Relaxed point defects in Cd4Te6Cl6O13 (P-1)

Each is one defect in a periodic cell, named by the atoms that it adds and removes. Nearby atoms may have rearranged, and its site needn't be the most stable one. Unless it was free, the lattice is the bulk crystal's, which may come from another functional.

One interstitial S atom (Cd16Cl24O52STe24, charge +3, atomic moments summing to 0.7 μB), loosely relaxed in r2SCAN+rVV10:
117
Lattice="-7.8718 -9.8497 -0.0173 -7.9127 9.8877 0.0125 -3.7975 -3.5184 -12.9636" pbc="T T T"
O -15.06 0.457 -12.636
O -10.593 -8.859 -12.456
Cd -14.754 -1.863 -12.451
O -7.169 0.459 -12.525
Cd -10.752 -11.85 -12.413
Cd -10.807 -1.955 -12.449
Cd -6.839 -1.908 -12.421
O -10.559 1.048 -12.361
O -10.699 -4.333 -12.297
O -6.727 -4.321 -12.064
O -18.565 -4.213 -12.134
O -14.768 -4.242 -12.021
Te -8.29 -8.065 -11.545
O -12.059 -6.402 -11.52
Te -12.734 1.766 -11.466
Te -8.508 1.774 -11.488
O -12.028 3.523 -11.484
O -14.638 -7.081 -11.258
O -9.103 -6.196 -11.303
O -16.73 -1.359 -11.294
O -8.848 -1.391 -11.338
O -4.895 -1.37 -11.285
O -12.813 -1.311 -11.291
O -14.489 2.669 -11.171
O -9.189 3.672 -11.239
Te -12.969 -7.98 -10.826
Te -10.593 -5.154 -10.603
Te -10.613 4.768 -10.462
Te -6.807 -4.571 -10.205
Te -14.743 -4.523 -10.159
O -8.854 -3.958 -10.105
O -12.803 -3.949 -10.112
O -10.826 -2.528 -10.095
O -10.797 -12.341 -10.018
O -4.88 -3.986 -9.984
O -16.759 -3.917 -9.995
O -6.882 -2.623 -9.919
O -14.787 -2.589 -9.848
Te -4.787 -2.058 -9.557
Te -12.675 -2.046 -9.583
Te -8.976 -2.038 -9.599
Te -16.845 -1.96 -9.541
Cl -10.752 -9.354 -9.276
Cl -14.773 0.255 -9.224
Cl -10.692 0.389 -9.2
Cl -6.863 0.305 -9.107
Cl -12.756 2.944 -8.191
Cl -8.778 -6.78 -8.01
Cl -12.789 -6.65 -7.866
Cl -8.759 3.078 -7.915
Cl -10.686 6.218 -7.101
Cl -6.821 -3.666 -6.955
Cl -10.786 -3.555 -6.983
Cd -14.743 1.381 -6.979
Cd -10.793 -8.36 -6.949
Cl -14.706 -3.573 -6.898
Cd -10.72 1.391 -6.884
Cd -6.851 1.553 -6.831
Cd -4.77 -5.159 -6.442
Cd -8.867 -5.053 -6.147
Cl -8.85 -9.829 -6.039
Cl -12.738 0.06 -5.969
Cd -8.785 4.849 -5.976
Cd -12.731 -4.922 -5.917
Cl -4.903 0.097 -5.948
Cl -8.745 0.051 -5.773
Cl -6.706 -6.717 -5.119
Cl -10.821 3.232 -5.059
Cl -10.812 -6.68 -4.976
Cl -6.861 3.273 -4.82
Cl -4.486 -3.621 -4.299
Cl -8.992 -4.103 -3.793
Cl -12.735 -3.731 -3.679
Cl -8.827 6.123 -3.722
Te -2.61 -1.483 -3.455
Te -6.897 -1.403 -3.507
Te -14.707 -1.322 -3.354
Te -10.558 -1.525 -3.23
O -4.867 -0.908 -3.025
O -12.627 -0.839 -2.98
O -16.619 -0.744 -3.018
O -2.884 0.467 -2.97
O -10.585 0.42 -2.856
O -14.596 0.589 -2.886
Te -6.32 -4.676 -2.84
O -6.874 0.38 -2.75
Te -4.937 1.035 -2.682
Te -12.665 1.112 -2.708
O -8.617 -1.373 -2.605
Te -9.124 -8.337 -2.443
Te -8.984 1.77 -2.344
O -4.938 -5.747 -2.065
O -6.429 -2.803 -2.122
O -10.569 -7.218 -1.678
O -2.762 -2.083 -1.709
O -10.481 2.814 -1.733
O -14.722 -2.007 -1.624
O -5.143 3.64 -1.636
O -10.79 -2.114 -1.488
Te -11.282 -5.335 -1.407
Te -11.011 4.8 -1.408
O -7.599 2.953 -1.321
Te -6.777 4.695 -1.294
O -7.596 -6.866 -1.166
O -12.738 0.9 -0.856
S -7.534 -5.413 -0.754
O -4.877 0.729 -0.847
O -1.09 0.722 -0.76
O -8.864 -4.812 -0.669
O -8.943 0.839 -0.729
O -12.627 -3.952 -0.403
O -4.396 -3.818 -0.37
Cd -12.789 -1.514 -0.389
Cd -4.72 -1.546 -0.413
O -9.126 5.413 -0.398
Cd -8.821 8.333 -0.393
Cd -9.022 -1.418 -0.219

One interstitial N atom (Cd16Cl24NO52Te24, charge -3), loosely relaxed in r2SCAN+rVV10:
117
Lattice="-7.8718 -9.8497 -0.0173 -7.9127 9.8877 0.0125 -3.7975 -3.5184 -12.9636" pbc="T T T"
Cd -10.696 -11.768 -12.452
O -10.372 -9.206 -12.527
Cd -14.642 -1.898 -12.49
Cd -6.86 -1.848 -12.484
O -10.249 0.425 -12.509
O -14.979 0.471 -12.517
O -7.01 0.493 -12.524
Cd -10.726 -1.925 -12.408
O -10.652 -4.219 -12.187
O -10.723 5.554 -12.205
O -14.796 -4.21 -12.133
O -6.773 -4.165 -12.101
Te -13.032 -8.039 -11.573
O -12.018 -6.358 -11.618
Te -8.478 -8.123 -11.507
Te -8.999 1.892 -11.461
O -14.539 -6.982 -11.362
O -9.309 -6.297 -11.392
O -16.577 -1.419 -11.358
O -4.925 -1.318 -11.356
Te -12.812 2.059 -11.42
N -10.826 2.689 -11.429
O -6.893 -7.094 -11.274
O -8.78 -1.532 -11.259
O -12.715 -1.428 -11.289
O -12.783 4.023 -11.214
O -16.673 -5.906 -11.126
Te -10.692 -5.148 -10.566
Te -10.729 4.535 -10.614
Te -14.924 -4.689 -10.325
Te -6.583 -4.597 -10.284
O -12.777 -4.09 -10.184
O -10.733 -12.014 -10.091
O -8.764 -4.108 -9.996
O -4.747 -3.803 -9.96
O -10.766 -2.677 -9.957
O -16.776 -3.856 -9.88
O -14.719 -2.66 -9.913
O -6.817 -2.639 -9.844
Te -12.675 -2.236 -9.605
Te -16.724 -1.956 -9.587
Te -4.742 -1.903 -9.599
Te -8.865 -2.219 -9.538
Cl -10.79 -9.09 -9.291
Cl -14.664 0.313 -9.124
Cl -10.764 0.286 -9.111
Cl -6.906 0.348 -9.145
Cl -12.848 -6.611 -7.961
Cl -12.742 3.161 -7.964
Cl -8.721 -6.659 -7.922
Cl -8.858 3.163 -7.904
Cd -10.791 -8.291 -6.955
Cl -14.778 -3.508 -6.876
Cd -14.751 1.524 -6.945
Cd -10.775 1.475 -6.923
Cd -6.867 1.515 -6.944
Cl -10.803 6.344 -6.935
Cl -10.777 -3.534 -6.845
Cl -6.83 -3.539 -6.845
Cl -8.842 -9.755 -6.012
Cd -12.794 -4.951 -5.991
Cd -8.805 -4.978 -5.98
Cd -4.842 -4.989 -6.022
Cl -12.776 0.121 -5.961
Cl -4.872 0.104 -6.016
Cd -8.864 4.907 -5.974
Cl -8.81 0.109 -5.876
Cl -6.759 -6.669 -4.981
Cl -10.842 -6.634 -4.993
Cl -10.832 3.227 -4.973
Cl -6.86 3.208 -4.947
Cl -12.817 -3.773 -3.766
Cl -4.823 -3.791 -3.79
Cl -8.807 -4.112 -3.633
Cl -8.83 5.866 -3.648
Te -14.872 -1.456 -3.396
Te -2.825 -1.43 -3.368
Te -10.71 -1.473 -3.324
Te -6.956 -1.519 -3.321
O -12.78 -0.881 -3.051
O -4.883 -0.884 -3.074
O -14.752 0.479 -2.973
O -2.91 0.494 -2.964
O -10.78 0.449 -2.916
O -6.885 0.402 -2.88
O -8.856 8.873 -2.942
O -8.83 -1.141 -2.849
Te -12.786 1.074 -2.752
Te -4.916 1.062 -2.736
Te -8.771 -8.173 -2.456
Te -8.83 1.671 -2.39
O -12.735 3.648 -1.779
O -4.847 3.598 -1.779
O -10.179 -7.011 -1.679
O -14.764 -2.11 -1.671
O -7.291 -7.097 -1.638
O -6.789 -2.177 -1.6
O -10.863 -2.111 -1.587
O -2.941 -2.048 -1.618
O -7.33 2.708 -1.593
O -10.209 2.822 -1.582
Te -6.478 -5.306 -1.385
Te -10.914 -5.225 -1.354
Te -6.472 4.499 -1.357
Te -11.013 4.658 -1.331
O -12.816 0.826 -0.91
O -4.863 0.785 -0.895
O -8.79 -9.078 -0.839
O -8.871 0.73 -0.787
O -9.111 -4.45 -0.534
O -4.71 -4.038 -0.459
Cd -12.83 -1.532 -0.455
Cd -8.88 8.36 -0.485
Cd -8.863 -1.557 -0.441
Cd -4.864 -1.565 -0.359
O -4.987 5.888 -0.38
O -9.124 5.632 -0.346

One interstitial N atom (Cd16Cl24NO52Te24, charge -1), loosely relaxed in r2SCAN+rVV10:
117
Lattice="-7.8718 -9.8497 -0.0173 -7.9127 9.8877 0.0125 -3.7975 -3.5184 -12.9636" pbc="T T T"
N -10.226 -8.671 -12.675
O -14.975 0.435 -12.606
Cd -14.75 -1.917 -12.533
Cd -6.912 -1.907 -12.501
O -7.152 0.466 -12.494
Cd -10.876 -11.701 -12.428
Cd -10.809 -1.97 -12.444
O -10.454 0.941 -12.444
O -10.747 -4.296 -12.191
O -18.617 -4.131 -12.182
O -14.741 -4.255 -12.093
O -6.848 -4.242 -12.075
O -11.178 -9.381 -12.022
Te -8.485 -8.164 -11.666
Te -12.896 1.818 -11.589
O -12.031 3.537 -11.611
Te -12.934 -8.206 -11.518
O -12.009 -6.504 -11.549
Te -8.471 1.838 -11.507
O -6.62 -7.121 -11.371
O -9.116 -6.199 -11.352
O -16.762 -1.347 -11.352
O -14.643 -7.059 -11.281
O -8.858 -1.456 -11.304
O -12.839 -1.377 -11.339
O -9.212 3.735 -11.316
O -5.076 -1.396 -11.248
Te -10.628 -5.24 -10.595
Te -10.674 4.779 -10.561
Te -14.764 -4.555 -10.251
Te -6.876 -4.608 -10.245
O -12.837 -3.989 -10.066
O -10.872 -2.499 -10.053
O -10.87 -12.275 -10.045
O -8.918 -4.004 -10.019
O -4.94 -3.992 -10.035
O -16.822 -3.899 -10.042
O -14.824 -2.602 -9.927
O -6.953 -2.687 -9.807
Te -12.737 -2.064 -9.612
Te -9.013 -2.068 -9.56
Te -16.896 -1.963 -9.607
Te -4.885 -2.083 -9.539
Cl -10.788 0.471 -9.253
Cl -14.721 0.303 -9.175
Cl -10.77 -9.34 -9.144
Cl -6.961 0.24 -9.088
Cl -12.807 -6.687 -7.981
Cl -12.781 3.169 -8.027
Cl -8.802 3.176 -7.961
Cl -8.766 -6.699 -7.948
Cl -14.726 -3.557 -6.969
Cl -10.765 -3.58 -6.978
Cd -14.726 1.528 -6.972
Cd -10.769 1.508 -6.972
Cl -10.765 6.293 -7.008
Cd -10.764 -8.338 -6.883
Cl -6.826 -3.581 -6.881
Cd -6.864 1.528 -6.924
Cd -4.818 -5.019 -6.057
Cl -8.774 -9.746 -5.972
Cd -12.759 -4.969 -6.022
Cd -8.806 -4.991 -6.011
Cl -12.746 0.122 -6.019
Cd -8.82 4.893 -5.994
Cl -8.834 0.108 -5.939
Cl -4.893 0.128 -5.949
Cl -10.815 -6.627 -4.978
Cl -6.749 -6.639 -4.988
Cl -10.787 3.234 -5.012
Cl -6.837 3.234 -4.936
Cl -4.714 -3.718 -3.879
Cl -12.753 -3.759 -3.809
Cl -8.85 -4.035 -3.69
Cl -8.779 5.963 -3.716
Te -10.607 -1.477 -3.389
Te -6.859 -1.481 -3.37
Te -14.759 -1.397 -3.38
Te -2.689 -1.417 -3.378
O -12.664 -0.855 -3.077
O -4.769 -0.874 -3.028
O -10.662 0.458 -2.974
O -8.727 -1.097 -2.92
O -6.784 0.429 -2.885
O -14.642 0.524 -2.925
O -2.812 0.516 -2.919
O -8.744 8.931 -2.914
Te -12.704 1.097 -2.764
Te -4.861 1.071 -2.713
Te -8.881 -8.126 -2.413
Te -8.887 1.624 -2.404
O -12.739 3.668 -1.884
Te -6.484 -5.244 -1.685
O -6.728 -2.201 -1.659
O -10.31 2.723 -1.663
O -4.968 3.631 -1.65
O -10.308 -7.066 -1.605
O -14.649 -2.071 -1.648
O -10.746 -2.085 -1.638
O -2.793 -2.045 -1.633
O -7.392 -6.947 -1.547
Te -10.99 4.648 -1.451
Te -11.059 -5.177 -1.37
O -7.453 2.801 -1.413
Te -6.632 4.555 -1.356
O -12.699 0.821 -0.921
O -4.865 0.775 -0.869
O -8.813 -9.047 -0.802
O -8.863 0.685 -0.801
O -4.481 -3.934 -0.528
Cd -8.784 -1.658 -0.497
Cd -4.802 -1.586 -0.477
Cd -12.729 -1.516 -0.472
O -9.129 5.376 -0.526
Cd -8.781 8.376 -0.496
O -9.267 -4.441 -0.449
O -12.526 -3.905 -0.425

One interstitial N atom (Cd16Cl24NO52Te24, charge +1, atomic moments summing to 1.5 μB), loosely relaxed in r2SCAN+rVV10:
117
Lattice="-7.8718 -9.8497 -0.0173 -7.9127 9.8877 0.0125 -3.7975 -3.5184 -12.9636" pbc="T T T"
N -10.315 -8.703 -12.684
Cd -10.768 -11.893 -12.555
O -14.951 0.45 -12.561
Cd -10.787 -2.007 -12.473
Cd -14.743 -1.934 -12.529
Cd -6.88 -1.919 -12.508
O -7.049 0.51 -12.451
O -10.557 1.069 -12.434
O -10.709 -4.314 -12.196
O -10.73 5.625 -12.164
O -11.049 -9.485 -12.125
O -14.739 -4.267 -12.08
O -6.822 -4.283 -12.08
Te -8.246 -8.072 -11.554
Te -12.764 1.757 -11.571
Te -13.133 -8.071 -11.504
O -12.12 -6.398 -11.492
Te -8.607 1.812 -11.492
O -12.049 3.515 -11.536
O -16.76 -1.375 -11.382
O -12.818 -1.33 -11.355
O -9.121 -6.229 -11.305
O -8.84 -1.404 -11.345
O -4.969 -1.43 -11.341
O -9.256 3.669 -11.268
O -14.729 -7.039 -11.229
O -14.476 2.717 -11.197
Te -10.643 -5.218 -10.574
Te -10.673 4.797 -10.497
Te -6.861 -4.568 -10.23
Te -14.722 -4.522 -10.228
O -10.827 -12.366 -10.067
O -12.791 -3.931 -10.084
O -10.84 -2.438 -10.077
O -8.897 -3.958 -10.036
O -4.918 -3.989 -10.04
O -16.782 -3.924 -10.047
O -14.804 -2.578 -9.933
O -6.914 -2.634 -9.875
Te -4.828 -2.061 -9.606
Te -16.875 -1.971 -9.627
Te -12.699 -2.009 -9.626
Te -8.977 -2.024 -9.595
Cl -10.733 -9.342 -9.277
Cl -14.767 0.315 -9.205
Cl -10.789 0.532 -9.248
Cl -6.909 0.29 -9.145
Cl -12.782 -6.692 -8.006
Cl -12.808 3.158 -8.012
Cl -8.788 3.172 -7.95
Cl -8.745 -6.705 -7.947
Cd -10.781 -8.345 -6.972
Cl -14.708 -3.564 -6.972
Cl -10.771 -3.55 -6.971
Cd -14.727 1.532 -6.958
Cl -10.748 6.319 -6.972
Cl -6.841 -3.582 -6.9
Cd -10.752 1.525 -6.929
Cd -6.855 1.52 -6.923
Cd -4.804 -4.993 -6.1
Cl -8.792 -9.73 -6.017
Cd -12.748 -4.976 -6.017
Cd -8.836 -4.976 -6.027
Cl -12.753 0.136 -6.022
Cl -4.874 0.113 -5.992
Cd -8.797 4.889 -5.986
Cl -8.821 0.1 -5.942
Cl -10.813 -6.639 -5.013
Cl -10.789 3.261 -4.99
Cl -6.724 -6.602 -4.916
Cl -6.828 3.228 -4.932
Cl -12.747 -3.794 -3.772
Cl -4.782 -3.766 -3.84
Cl -8.796 5.958 -3.691
Cl -8.832 -4.099 -3.65
Te -10.634 -1.478 -3.362
Te -6.889 -1.491 -3.36
Te -14.784 -1.419 -3.392
Te -2.715 -1.439 -3.401
O -12.68 -0.864 -3.075
O -4.789 -0.876 -3.048
O -14.663 0.508 -2.961
O -8.772 8.955 -2.974
O -8.748 -1.138 -2.872
O -6.815 0.416 -2.856
O -10.681 0.459 -2.932
O -2.837 0.5 -2.913
Te -12.738 1.078 -2.765
Te -4.904 1.059 -2.712
Te -8.953 -8.218 -2.48
Te -8.918 1.654 -2.383
Te -6.529 -5.313 -1.974
O -12.786 3.691 -1.804
O -6.724 -2.249 -1.665
O -14.692 -2.074 -1.651
O -2.809 -2.071 -1.659
O -10.314 -7.093 -1.607
O -7.404 -6.953 -1.639
O -10.79 -2.093 -1.616
O -10.329 2.751 -1.622
O -4.978 3.604 -1.528
Te -11.047 -5.206 -1.365
O -7.475 2.846 -1.386
Te -6.623 4.581 -1.383
Te -10.964 4.699 -1.4
O -12.772 0.817 -0.911
O -4.878 0.761 -0.868
O -8.8 -9.089 -0.845
O -8.873 0.707 -0.785
Cd -8.801 -1.641 -0.495
Cd -4.824 -1.572 -0.468
Cd -12.752 -1.541 -0.451
O -9.17 5.44 -0.495
Cd -8.816 8.33 -0.482
O -9.275 -4.353 -0.439
O -12.565 -3.939 -0.401
O -4.381 -3.886 -0.412

One interstitial N atom (Cd16Cl24NO52Te24, charge +3), loosely relaxed in r2SCAN+rVV10:
117
Lattice="-7.8718 -9.8497 -0.0173 -7.9127 9.8877 0.0125 -3.7975 -3.5184 -12.9636" pbc="T T T"
Cd -10.72 -11.87 -12.581
Cd -14.727 -1.895 -12.511
Cd -10.745 -1.948 -12.503
Cd -6.813 -1.918 -12.516
O -14.94 0.478 -12.525
O -7.093 0.457 -12.547
O -10.54 1.029 -12.426
O -10.782 -8.706 -12.175
O -10.684 -4.261 -12.164
O -18.562 -4.235 -12.19
O -14.665 -4.251 -12.097
O -6.776 -4.281 -12.105
Te -12.762 1.742 -11.572
Te -8.256 -8.026 -11.488
Te -8.533 1.736 -11.54
O -12.021 3.497 -11.536
O -8.812 -1.351 -11.358
O -16.748 -1.331 -11.389
O -12.742 -1.297 -11.361
O -4.851 -1.308 -11.359
O -12.112 -6.288 -11.331
O -9.185 3.633 -11.291
O -14.628 -7.096 -11.239
O -9.103 -6.174 -11.233
O -14.471 2.749 -11.245
Te -12.975 -7.89 -10.788
Te -10.552 -5.048 -10.48
Te -10.61 4.742 -10.535
Te -6.78 -4.533 -10.25
Te -14.679 -4.479 -10.238
O -10.774 -12.344 -10.082
O -4.858 -3.952 -10.086
O -16.727 -3.912 -10.082
O -12.749 -3.884 -10.071
O -8.822 -3.903 -10.044
O -6.849 -2.583 -9.951
O -14.763 -2.536 -9.971
O -10.779 -2.458 -10.041
Te -16.831 -1.966 -9.641
Te -12.643 -1.968 -9.628
Te -8.917 -1.962 -9.609
Te -4.749 -2.027 -9.643
Cl -14.729 0.324 -9.255
Cl -10.755 0.529 -9.258
Cl -10.654 -9.331 -9.23
Cl -6.89 0.288 -9.142
Cl -12.886 -6.832 -8.355
Cl -12.832 3.148 -7.982
Cl -8.654 -6.743 -7.861
Cl -8.771 3.122 -7.943
Cl -14.689 -3.611 -7.018
Cl -10.86 -3.572 -7.033
Cd -14.677 1.447 -6.995
Cl -10.664 6.382 -7.002
Cd -10.678 -8.506 -6.881
Cl -6.828 -3.603 -6.932
Cd -10.769 1.503 -6.928
Cd -6.95 1.399 -6.836
Cd -4.709 -4.917 -6.206
Cd -8.893 -4.896 -6.113
Cd -12.782 -4.931 -5.975
Cl -12.754 0.123 -5.959
Cl -4.88 0.066 -6.039
Cd -8.794 4.857 -6.005
Cl -8.688 -9.794 -5.943
Cl -8.888 -0.008 -5.939
Cl -10.921 -6.65 -5.156
Cl -6.746 3.208 -5.01
Cl -10.806 3.253 -5.022
Cl -6.653 -6.602 -4.744
Cl -4.747 -3.802 -3.903
Cl -8.953 -4.144 -3.708
Cl -12.72 -3.817 -3.7
Cl -8.812 5.857 -3.682
Te -2.749 -1.529 -3.369
Te -14.811 -1.474 -3.337
Te -10.632 -1.511 -3.302
Te -6.92 -1.502 -3.321
O -12.694 -0.917 -2.994
O -4.822 -0.928 -3.046
O -14.696 0.448 -2.901
O -10.711 0.436 -2.879
O -6.83 0.416 -2.876
O -2.86 0.406 -2.917
O -8.804 8.871 -2.908
O -8.768 -1.118 -2.831
Te -12.753 1.026 -2.725
Te -4.908 1.014 -2.722
Te -8.993 -8.296 -2.506
Te -6.58 -5.459 -2.386
Te -8.977 1.693 -2.394
O -10.454 -7.18 -1.731
O -7.475 -6.996 -1.687
O -10.419 2.767 -1.654
O -5.09 3.632 -1.657
O -12.896 3.686 -1.707
O -6.77 -2.25 -1.621
O -2.862 -2.158 -1.626
O -14.716 -2.145 -1.604
O -10.749 -2.139 -1.553
Te -11.254 -5.333 -1.439
O -7.554 2.911 -1.418
Te -11.07 4.696 -1.365
Te -6.781 4.663 -1.369
O -12.787 0.806 -0.866
O -4.9 0.762 -0.87
O -8.845 -9.079 -0.824
O -8.885 0.787 -0.776
O -9.113 5.388 -0.507
O -12.562 -3.965 -0.427
O -4.555 -3.941 -0.363
Cd -12.74 -1.559 -0.438
Cd -4.858 -1.587 -0.442
Cd -8.824 -1.481 -0.399
Cd -8.847 8.334 -0.449
N -7.553 -4.905 -0.257
O -8.786 -4.57 -0.178

One interstitial N atom (Cd16Cl24NO52Te24, charge -2, atomic moments summing to 0.7 μB), loosely relaxed in r2SCAN+rVV10:
117
Lattice="-7.8718 -9.8497 -0.0173 -7.9127 9.8877 0.0125 -3.7975 -3.5184 -12.9636" pbc="T T T"
Cd -10.702 -11.764 -12.465
O -10.371 -9.17 -12.533
Cd -14.647 -1.895 -12.499
Cd -6.871 -1.859 -12.493
O -10.156 0.407 -12.53
O -14.967 0.482 -12.516
O -7.076 0.508 -12.545
Cd -10.723 -1.92 -12.411
O -10.669 -4.226 -12.179
O -10.716 5.506 -12.168
O -14.777 -4.198 -12.12
O -6.774 -4.17 -12.095
Te -13.02 -8.057 -11.574
O -12.067 -6.354 -11.593
Te -8.522 -8.147 -11.526
Te -8.814 1.861 -11.494
O -14.573 -7.033 -11.376
O -9.335 -6.315 -11.4
O -16.589 -1.402 -11.36
O -4.948 -1.317 -11.356
Te -12.932 2.056 -11.409
N -10.801 2.601 -11.391
O -6.917 -7.088 -11.294
O -8.771 -1.539 -11.252
O -12.722 -1.411 -11.293
O -12.755 3.999 -11.22
O -16.672 -5.92 -11.125
Te -10.691 -5.154 -10.56
Te -10.683 4.535 -10.564
Te -14.892 -4.633 -10.302
Te -6.587 -4.59 -10.276
O -10.746 -12.022 -10.121
O -12.793 -4.059 -10.149
O -8.773 -4.108 -9.997
O -4.741 -3.816 -9.96
O -10.773 -2.651 -9.957
O -16.791 -3.852 -9.891
O -14.737 -2.639 -9.899
O -6.819 -2.65 -9.827
Te -12.671 -2.193 -9.598
Te -16.754 -1.941 -9.589
Te -4.749 -1.908 -9.601
Te -8.871 -2.217 -9.53
Cl -10.799 -9.104 -9.304
Cl -6.902 0.34 -9.152
Cl -10.763 0.395 -9.19
Cl -14.687 0.323 -9.138
Cl -12.847 -6.622 -7.966
Cl -12.756 3.166 -7.965
Cl -8.728 -6.669 -7.928
Cl -8.843 3.171 -7.903
Cd -10.791 -8.296 -6.955
Cl -14.775 -3.52 -6.889
Cl -10.778 -3.548 -6.857
Cd -14.754 1.52 -6.936
Cd -10.773 1.484 -6.932
Cd -6.865 1.516 -6.939
Cl -10.801 6.339 -6.948
Cl -6.835 -3.548 -6.84
Cl -8.844 -9.764 -6.014
Cd -12.794 -4.956 -5.986
Cd -8.809 -4.988 -5.975
Cd -4.841 -4.988 -6.018
Cl -12.765 0.115 -5.977
Cl -4.873 0.1 -6.019
Cd -8.861 4.91 -5.964
Cl -8.82 0.104 -5.904
Cl -6.761 -6.669 -4.972
Cl -10.842 -6.638 -4.985
Cl -10.828 3.231 -4.973
Cl -6.859 3.212 -4.942
Cl -12.816 -3.756 -3.769
Cl -4.813 -3.793 -3.779
Cl -8.808 -4.109 -3.624
Cl -8.83 5.882 -3.641
Te -14.869 -1.46 -3.377
Te -2.818 -1.431 -3.358
Te -10.703 -1.474 -3.327
Te -6.95 -1.518 -3.327
O -4.876 -0.885 -3.066
O -12.775 -0.878 -3.039
O -14.748 0.484 -2.962
O -8.823 -1.129 -2.863
O -10.773 0.449 -2.904
O -6.88 0.404 -2.887
O -2.903 0.494 -2.935
O -8.851 8.886 -2.923
Te -12.784 1.073 -2.748
Te -4.916 1.06 -2.737
Te -8.769 -8.19 -2.452
Te -8.84 1.659 -2.4
O -12.739 3.647 -1.772
O -4.839 3.612 -1.832
O -7.295 -7.086 -1.623
O -10.177 -7.02 -1.647
O -6.79 -2.175 -1.601
O -14.759 -2.096 -1.645
O -10.843 -2.11 -1.588
O -2.937 -2.054 -1.609
O -7.339 2.714 -1.591
O -10.228 2.81 -1.587
Te -6.488 -5.298 -1.407
Te -10.916 -5.235 -1.397
Te -6.474 4.481 -1.363
Te -11.025 4.644 -1.351
O -12.819 0.829 -0.901
O -4.876 0.793 -0.892
O -8.771 -9.079 -0.825
O -8.863 0.735 -0.788
O -9.12 -4.475 -0.528
O -4.712 -4.042 -0.467
Cd -8.848 -1.552 -0.453
Cd -12.802 -1.518 -0.453
Cd -8.887 8.365 -0.475
Cd -4.868 -1.564 -0.369
O -4.967 5.929 -0.381
O -9.101 5.621 -0.325

One interstitial N atom (Cd16Cl24NO52Te24, atomic moments summing to 0.7 μB), loosely relaxed in r2SCAN+rVV10:
117
Lattice="-7.8718 -9.8497 -0.0173 -7.9127 9.8877 0.0125 -3.7975 -3.5184 -12.9636" pbc="T T T"
N -10.246 -8.719 -12.663
O -14.957 0.454 -12.551
Cd -10.812 -11.826 -12.507
Cd -10.791 -1.991 -12.468
Cd -14.746 -1.917 -12.521
Cd -6.877 -1.92 -12.513
O -7.054 0.502 -12.474
O -10.482 1.036 -12.434
O -10.728 -4.3 -12.2
O -18.596 -4.192 -12.186
O -11.054 -9.481 -12.083
O -14.736 -4.261 -12.084
O -6.832 -4.278 -12.08
Te -8.365 -8.1 -11.567
Te -12.85 1.803 -11.557
Te -13.087 -8.106 -11.536
O -12.09 -6.425 -11.519
Te -8.578 1.816 -11.508
O -12.05 3.54 -11.549
O -16.753 -1.371 -11.362
O -14.685 -7.053 -11.25
O -9.147 -6.221 -11.33
O -8.832 -1.42 -11.34
O -4.995 -1.427 -11.305
O -12.822 -1.339 -11.348
O -9.243 3.681 -11.29
O -6.599 -7.14 -11.245
Te -10.657 -5.217 -10.584
Te -10.677 4.793 -10.52
Te -6.863 -4.588 -10.236
Te -14.728 -4.529 -10.234
O -10.833 -12.358 -10.057
O -12.796 -3.946 -10.084
O -10.84 -2.452 -10.085
O -8.901 -3.976 -10.041
O -4.919 -4 -10.047
O -16.779 -3.92 -10.046
O -6.919 -2.658 -9.859
O -14.797 -2.585 -9.924
Te -4.838 -2.077 -9.58
Te -16.876 -1.975 -9.613
Te -12.699 -2.022 -9.621
Te -8.978 -2.042 -9.594
Cl -10.777 0.506 -9.254
Cl -10.765 -9.382 -9.203
Cl -14.716 0.296 -9.174
Cl -6.905 0.271 -9.139
Cl -12.789 -6.692 -8.003
Cl -8.769 -6.719 -7.977
Cl -12.779 3.162 -8.026
Cl -8.787 3.171 -7.957
Cl -14.712 -3.565 -6.972
Cl -10.774 -3.578 -7.008
Cd -14.722 1.527 -6.964
Cl -10.753 6.293 -6.992
Cd -10.768 -8.354 -6.93
Cl -6.829 -3.594 -6.913
Cd -10.758 1.517 -6.948
Cd -6.857 1.522 -6.93
Cd -4.815 -5.013 -6.074
Cl -8.778 -9.749 -5.995
Cd -12.748 -4.977 -6.023
Cd -8.82 -4.993 -6.045
Cl -12.738 0.129 -6.013
Cl -4.888 0.12 -5.966
Cd -8.806 4.888 -5.983
Cl -8.823 0.099 -5.948
Cl -10.811 -6.639 -5.003
Cl -6.759 -6.632 -4.991
Cl -10.789 3.244 -4.997
Cl -6.828 3.231 -4.933
Cl -4.739 -3.744 -3.862
Cl -12.75 -3.774 -3.792
Cl -8.896 -4.019 -3.72
Cl -8.785 5.958 -3.693
Te -10.625 -1.472 -3.376
Te -6.883 -1.489 -3.365
Te -14.777 -1.405 -3.384
Te -2.707 -1.433 -3.397
O -12.678 -0.85 -3.069
O -4.782 -0.88 -3.043
O -8.744 -1.107 -2.887
O -6.803 0.419 -2.866
O -14.661 0.519 -2.932
O -10.678 0.469 -2.943
O -2.829 0.507 -2.929
O -8.762 8.944 -2.946
Te -12.731 1.094 -2.752
Te -4.889 1.059 -2.719
Te -8.929 -8.19 -2.45
Te -8.93 1.652 -2.385
Te -6.554 -5.286 -1.838
O -12.78 3.697 -1.797
O -6.731 -2.236 -1.663
O -2.808 -2.062 -1.654
O -10.319 -7.083 -1.621
O -7.413 -6.97 -1.559
O -14.673 -2.076 -1.649
O -10.776 -2.084 -1.628
O -10.344 2.741 -1.631
O -4.975 3.622 -1.572
Te -11.055 -5.194 -1.381
O -7.476 2.846 -1.381
Te -6.632 4.579 -1.372
Te -11.008 4.694 -1.395
O -12.746 0.822 -0.904
O -4.869 0.767 -0.872
O -8.831 -9.087 -0.826
O -8.877 0.708 -0.785
O -9.255 -4.37 -0.47
Cd -8.798 -1.636 -0.502
Cd -4.818 -1.575 -0.475
Cd -12.743 -1.525 -0.457
O -9.159 5.441 -0.485
Cd -8.806 8.331 -0.491
O -12.531 -3.919 -0.412
O -4.407 -3.89 -0.424
